Relaxed structures: Pd(111) on ZnO(10−10) (wurtzite structure)

The metal film is strained to fit the substrate, and the learned potential PET-MAD placed it. DFT then relaxed the substrate's upper half and the film's two nearest planes, with the rest of the film rigid.

The substrate's slab alone (36 O and 36 Zn atoms), relaxed in r2SCAN+rVV10:
72
Lattice="6.4503 5.1955 0 -6.4503 10.391 0 0 0 26.3792" pbc="T T F"
O 0 1.986 5.5
O -3.225 7.181 5.5
O 0 7.181 5.5
O 3.226 7.181 5.5
O -3.225 12.377 5.5
O 0 12.377 5.5
Zn -0.003 0.167 5.771
Zn -3.228 5.362 5.771
Zn -0.003 5.362 5.771
Zn 3.222 5.362 5.771
Zn -3.228 10.557 5.771
Zn -0.003 10.558 5.771
Zn 1.613 2.583 6.318
Zn -1.612 7.779 6.318
Zn 1.613 7.779 6.318
Zn 4.839 7.779 6.318
Zn -1.612 12.974 6.318
Zn 1.613 12.974 6.318
O -1.615 4.55 6.381
O 1.61 4.55 6.381
O 4.835 4.55 6.381
O -4.84 9.746 6.381
O -1.615 9.746 6.381
O 1.61 9.746 6.381
O 1.612 1.973 8.28
Zn -1.613 5.197 8.28
Zn 1.612 5.197 8.28
Zn 4.838 5.197 8.28
O -1.613 7.169 8.28
O 1.612 7.169 8.28
O 4.838 7.169 8.28
Zn -4.838 10.393 8.28
Zn -1.613 10.393 8.28
Zn 1.612 10.393 8.28
O -1.613 12.364 8.28
O 1.612 12.364 8.28
Zn -0.001 2.618 9.129
Zn 3.224 2.618 9.129
Zn -3.226 7.813 9.129
Zn -0.001 7.813 9.129
Zn 3.224 7.813 9.129
Zn -0.001 13.009 9.129
O -0.001 4.583 9.18
O 3.225 4.583 9.18
O -3.226 9.779 9.18
O -0.001 9.778 9.18
O 3.225 9.778 9.18
O -0.001 14.974 9.18
O 0 1.987 11.044
O -3.225 7.182 11.044
O 0 7.182 11.044
O 3.225 7.182 11.044
O -3.225 12.378 11.044
O 0 12.378 11.044
Zn -0.001 0.02 11.136
Zn -3.226 5.216 11.136
Zn -0.001 5.216 11.136
Zn 3.225 5.216 11.136
Zn -3.226 10.411 11.136
Zn -0.001 10.411 11.136
Zn -1.613 2.797 11.659
Zn 1.613 2.797 11.659
Zn -4.838 7.993 11.659
Zn -1.613 7.993 11.659
Zn 1.613 7.993 11.659
Zn -1.613 13.188 11.659
O -1.613 4.617 11.955
O 1.612 4.617 11.955
O 4.837 4.617 11.955
O -4.838 9.812 11.955
O -1.613 9.812 11.955
O 1.612 9.812 11.955

The strained film alone (60 Pd atoms), relaxed in r2SCAN+rVV10:
60
Lattice="6.4503 5.1955 0 -6.4503 10.391 0 0 0 26.3792" pbc="T T F"
Pd 0.761 1.693 14.25
Pd 2.911 3.425 14.25
Pd 0.331 4.464 14.25
Pd 5.061 5.157 14.25
Pd -2.249 5.503 14.25
Pd 2.481 6.196 14.25
Pd -0.099 7.235 14.25
Pd 4.631 7.928 14.25
Pd -2.679 8.274 14.25
Pd 2.051 8.967 14.25
Pd -5.259 9.313 14.25
Pd -0.529 10.006 14.25
Pd -3.109 11.045 14.25
Pd 1.621 11.738 14.25
Pd -0.959 12.777 14.25
Pd 0.192 0.189 16.495
Pd 2.342 1.921 16.495
Pd -0.238 2.96 16.495
Pd 4.493 3.653 16.495
Pd 1.912 4.692 16.495
Pd -0.668 5.731 16.495
Pd 4.062 6.424 16.495
Pd -3.248 6.77 16.495
Pd 1.482 7.463 16.495
Pd -1.098 8.502 16.495
Pd 3.632 9.195 16.495
Pd -3.678 9.541 16.495
Pd 1.052 10.234 16.495
Pd -1.528 11.273 16.495
Pd 0.622 13.005 16.495
Pd -0.805 1.457 18.704
Pd 1.345 3.189 18.704
Pd -1.235 4.228 18.704
Pd 3.495 4.921 18.704
Pd 0.915 5.96 18.704
Pd -1.665 6.999 18.704
Pd 3.065 7.692 18.704
Pd -4.245 8.038 18.704
Pd 0.485 8.731 18.704
Pd -2.095 9.77 18.704
Pd 2.635 10.463 18.704
Pd -4.675 10.809 18.704
Pd 0.055 11.502 18.704
Pd -2.525 12.541 18.704
Pd -0.375 14.273 18.704
Pd 0.772 1.688 20.951
Pd 2.922 3.42 20.951
Pd 0.342 4.459 20.951
Pd 5.072 5.152 20.951
Pd -2.238 5.498 20.951
Pd 2.492 6.191 20.951
Pd -0.088 7.23 20.951
Pd 4.642 7.923 20.951
Pd -2.668 8.269 20.951
Pd 2.062 8.962 20.951
Pd -5.249 9.308 20.951
Pd -0.518 10.001 20.951
Pd -3.098 11.04 20.951
Pd 1.632 11.733 20.951
Pd -0.948 12.772 20.951
